Relaxed structures from a DFT study of the aqueous equilibrium [AuCl(H2O)] ⇌ [AuCl(OH)]⁻ + H⁺

They can include metastable forms and fragments. Learned potentials proposed many of the starting structures.

A dissolved species (1 Au, 1 Cl, 2 H and 1 O atoms, singlet), relaxed in B3LYP-D4 in a continuum of water:
5
pbc="F F F"
Au -0.555 0.571 -0.57
Cl -1.631 2.163 -1.797
O 0.411 -0.939 0.56
H 1.341 -1.063 0.296
H 0.435 -0.732 1.511

A dissolved species with 12 outer waters (1 Au, 1 Cl, 26 H and 13 O atoms, singlet), relaxed in B3LYP-D4 in a continuum of water:
41
pbc="F F F"
Au 0.36 1.994 -2.304
Cl -0.055 4.161 -2.929
O 0.683 0.033 -1.706
H 1.181 -0.559 -2.351
H 1.126 -0.053 -0.797
O 1.771 -1.731 -3.311
H 2.694 -1.94 -3.1
H 1.241 -2.477 -2.937
O 1.19 1.256 3.888
H 0.459 0.948 3.301
H 0.921 2.137 4.188
O -3.143 0.986 -1.572
H -2.698 0.105 -1.539
H -2.702 1.45 -2.301
O 3.347 1.139 2.185
H 4.052 0.633 2.616
H 2.64 1.234 2.871
O -0.674 0.356 2.071
H -1.105 -0.519 1.943
H -1.239 1.016 1.588
O -1.553 -2.147 1.315
H -0.681 -2.602 1.173
H -2.132 -2.792 1.747
O -2.236 2.154 0.789
H -2.548 1.782 -0.069
H -1.75 2.979 0.563
O 0.071 -3.454 -2.027
H -0.706 -2.86 -1.905
H -0.279 -4.292 -2.365
O -1.694 -1.384 -1.372
H -0.868 -0.854 -1.441
H -1.756 -1.63 -0.421
O 1.565 -0.322 0.685
H 2.319 0.155 1.11
H 0.766 -0.032 1.199
O -0.881 4.536 0.224
H -0.045 4.565 0.714
H -0.61 4.494 -0.714
O 0.934 -3.055 0.647
H 1.297 -2.141 0.635
H 0.737 -3.266 -0.291

A dissolved species (1 Au, 1 Cl, 1 H and 1 O atoms, charge -1, singlet), relaxed in B3LYP-D4 in a continuum of water:
4
pbc="F F F"
Au -0.245 -0.089 0.487
Cl -0.561 -0.89 2.634
O -0.026 0.646 -1.399
H 0.832 0.333 -1.723

A dissolved species with 12 outer waters (1 Au, 1 Cl, 25 H and 13 O atoms, charge -1, singlet), relaxed in B3LYP-D4 in a continuum of water:
40
pbc="F F F"
Au 1.55 -0.638 1.383
Cl 0.993 -2.401 2.784
O 1.912 0.953 0.17
H 2.743 0.839 -0.335
O 0.474 2.286 3.832
H 0.499 2.589 2.883
H 0.083 3.023 4.324
O 2.006 0.743 -3.597
H 1.962 1.512 -4.185
H 1.229 0.826 -2.981
O 1.815 -1.746 -4.813
H 0.946 -1.782 -5.238
H 1.859 -0.847 -4.412
O -1.72 2.003 -0.062
H -1.16 1.573 -0.762
H -2.38 2.531 -0.536
O 0.584 3.019 1.226
H -0.289 2.812 0.828
H 1.18 2.326 0.832
O -1.66 -2.366 0.77
H -0.885 -2.505 1.347
H -2.033 -1.49 1.069
O -2.613 -0.001 1.651
H -2.309 0.723 1.058
H -2.072 0.081 2.474
O 0.057 0.773 -1.709
H 0.759 0.823 -0.988
H -0.218 -0.176 -1.727
O -1.06 0.015 3.938
H -0.442 -0.71 3.732
H -0.5 0.832 3.92
O 4.038 0.632 -1.699
H 3.389 0.719 -2.437
H 4.605 1.414 -1.773
O -0.64 -1.891 -1.73
H -1.035 -2.09 -0.844
H -1.332 -2.114 -2.371
O -3.499 -4.404 1.078
H -3.983 -4.222 1.898
H -2.851 -3.664 1.001
